Relaxed surfaces of NiP (Pbca)

Miller indices refer to the conventional cell with roughly a = 4.9 Å, b = 6.9 Å, c = 6.0 Å. A slab's termination, or an adsorbate's site, needn't be the most stable one. Unless it was free, the lattice is the bulk crystal's, which may come from another functional.

A (100) slab with C added as an adsorbate (1 C, 16 Ni and 16 P atoms), relaxed in RPBE with the first 16 atoms held:
33
Lattice="6.0935 0 0 0 6.9652 0 0 0 23.0789" pbc="T T F"
P 3.334 4.083 5.514
P 0.288 6.364 5.514
Ni 1.467 4.778 6.65
Ni 4.513 5.669 6.65
Ni 1.788 0.623 6.717
Ni 4.834 2.86 6.717
P 5.703 0.779 7.234
P 2.657 2.703 7.234
P 5.745 4.358 8.127
P 2.698 6.09 8.127
Ni 1.841 4.056 8.986
Ni 4.888 6.392 8.986
Ni 1.16 0.679 9.163
Ni 4.207 2.804 9.163
P 3.334 0.835 9.933
P 0.288 2.647 9.933
P 3.338 4.31 10.652
P 0.286 6.155 10.671
Ni 1.128 4.14 11.403
Ni 4.189 6.306 11.411
Ni 1.837 0.653 11.624
Ni 4.887 2.827 11.632
P 2.706 2.689 12.389
P 5.809 0.847 12.468
P 5.743 4.221 13.297
P 2.73 6.17 13.263
Ni 1.822 4.143 13.848
Ni 4.899 6.286 13.825
Ni 1.648 1.392 14.016
Ni 4.492 2.089 14.018
C 3.409 0.362 14.555
P 0.3 2.932 15.073
P 3.102 1.494 15.804

A (100) slab with C added as an adsorbate (1 C, 16 Ni and 16 P atoms), relaxed in RPBE with the first 16 atoms held:
33
Lattice="6.0935 0 0 0 6.9652 0 0 0 23.0789" pbc="T T F"
P 3.334 4.083 5.514
P 0.288 6.364 5.514
Ni 1.467 4.778 6.65
Ni 4.513 5.669 6.65
Ni 1.788 0.623 6.717
Ni 4.834 2.86 6.717
P 5.703 0.779 7.234
P 2.657 2.703 7.234
P 5.745 4.358 8.127
P 2.698 6.09 8.127
Ni 1.841 4.056 8.986
Ni 4.888 6.392 8.986
Ni 1.16 0.679 9.163
Ni 4.207 2.804 9.163
P 3.334 0.835 9.933
P 0.288 2.647 9.933
P 3.355 4.28 10.652
P 0.298 6.192 10.656
Ni 1.118 4.204 11.357
Ni 4.199 6.3 11.44
Ni 1.868 0.659 11.628
Ni 4.845 2.765 11.692
P 2.624 2.76 12.343
P 5.799 0.789 12.514
P 5.727 4.293 13.079
P 2.806 6.063 13.259
Ni 1.703 4.179 13.808
Ni 4.915 6.181 13.872
Ni 1.312 0.433 14.112
Ni 5.793 2.388 14.27
C 2.713 1.314 15.072
P 4.358 0.867 15.282
P 1.596 2.598 15.409

A (100) slab with C added as an adsorbate (1 C, 16 Ni and 16 P atoms), relaxed in RPBE with the first 16 atoms held:
33
Lattice="6.0935 0 0 0 6.9652 0 0 0 23.0789" pbc="T T F"
P 3.334 4.083 5.514
P 0.288 6.364 5.514
Ni 1.467 4.778 6.65
Ni 4.513 5.669 6.65
Ni 1.788 0.623 6.717
Ni 4.834 2.86 6.717
P 5.703 0.779 7.234
P 2.657 2.703 7.234
P 5.745 4.358 8.127
P 2.698 6.09 8.127
Ni 1.841 4.056 8.986
Ni 4.888 6.392 8.986
Ni 1.16 0.679 9.163
Ni 4.207 2.804 9.163
P 3.334 0.835 9.933
P 0.288 2.647 9.933
P 3.347 4.348 10.63
P 0.333 6.091 10.617
Ni 1.158 4.134 11.411
Ni 4.231 6.301 11.461
Ni 1.836 0.571 11.615
Ni 4.884 2.913 11.584
P 5.751 0.904 12.288
P 2.678 2.656 12.386
P 5.717 4.266 13.258
P 2.756 6.166 13.393
Ni 1.755 4.088 13.873
Ni 4.996 6.299 13.91
Ni 4.303 2.405 13.968
C 5.941 1.084 14.091
Ni 1.845 1.378 14.061
P 0.244 2.648 15.065
P 3.571 0.536 15.161

A (100) slab (16 Ni and 16 P atoms), relaxed in RPBE with the first 16 atoms held:
32
Lattice="6.0935 0 0 0 6.9652 0 0 0 23.0789" pbc="T T F"
P 3.334 4.083 5.514
P 0.288 6.364 5.514
Ni 1.467 4.778 6.65
Ni 4.513 5.669 6.65
Ni 1.788 0.623 6.717
Ni 4.834 2.86 6.717
P 5.703 0.779 7.234
P 2.657 2.703 7.234
P 5.745 4.358 8.127
P 2.698 6.09 8.127
Ni 1.841 4.056 8.986
Ni 4.888 6.392 8.986
Ni 1.16 0.679 9.163
Ni 4.207 2.804 9.163
P 3.334 0.835 9.933
P 0.288 2.647 9.933
P 3.334 4.319 10.647
P 0.286 6.132 10.645
Ni 1.16 4.167 11.416
Ni 4.207 6.291 11.416
Ni 1.841 0.572 11.595
Ni 4.888 2.907 11.59
P 5.744 0.875 12.453
P 2.701 2.606 12.452
P 5.714 4.266 13.342
P 2.663 6.186 13.346
Ni 1.464 1.294 13.929
Ni 4.514 2.197 13.929
Ni 1.799 4.102 13.864
Ni 4.84 6.345 13.865
P 3.336 0.61 15.062
P 0.291 2.884 15.066
